Relaxed crystal structures

K2Ca(CO3)2 (R-3m), relaxed in PBE:
{"group": "R-3m", "cell": {"a": 5.434, "c": 18.63}, "sites": [["K", "6c", 0, 0, 0.2105], ["Ca", "3a", 0, 0, 0], ["C", "6c", 0, 0, 0.4107], ["O", "18h", 0.1379, 0.8621, 0.5888]]}

CaCO3 (P212121), relaxed in PBE:
{"group": "P2_12_12_1", "cell": {"a": 4.474, "b": 6.69, "c": 8.501}, "sites": [["Ca", "4a", 0.2809, 0.0074, 0.0099], ["C", "4a", 0.2746, 0.635, 0.2485], ["O", "4a", 0.523, 0.5407, 0.231], ["O", "4a", 0.127, 0.6987, 0.1278], ["O", "4a", 0.1769, 0.6658, 0.3914]]}

CaCO3 (P213), relaxed in PBE:
{"group": "P2_13", "cell": {"a": 6.363}, "sites": [["Ca", "4a", 0.0381, 0.0381, 0.0381], ["C", "4a", 0.476, 0.476, 0.476], ["O", "12b", 0.323, 0.6072, 0.5056]]}

CaC2O5 (Fdd2), relaxed in PBE:
{"group": "Fdd2", "cell": {"a": 12.922, "b": 9.517, "c": 6.176}, "sites": [["Ca", "8a", 0, 0, 0.5435], ["C", "16b", 0.0978, -0.0017, 0.0461], ["O", "8a", 0, 0, -0.0545], ["O", "16b", 0.1052, -0.0498, 0.2348], ["O", "16b", 0.1668, 0.0382, -0.0809]]}

CaCO3 (R32), relaxed in PBE:
{"group": "R32", "cell": {"a": 4.984, "c": 8.946}, "sites": [["Ca", "3a", 0, 0, 0], ["C", "3b", 0, 0, 0.5], ["O", "9e", 0.2599, 0, 0.5]]}

CaCO3 (P321), relaxed in PBE:
{"group": "P321", "cell": {"a": 5.021, "c": 8.747}, "sites": [["Ca", "1a", 0, 0, 0], ["Ca", "2d", "1/3", "2/3", 0.6654], ["C", "1b", 0, 0, 0.5], ["C", "2d", "1/3", "2/3", 0.1698], ["O", "3f", 0.742, 0, 0.5], ["O", "6g", 0.5929, 0.6697, 0.1697]]}
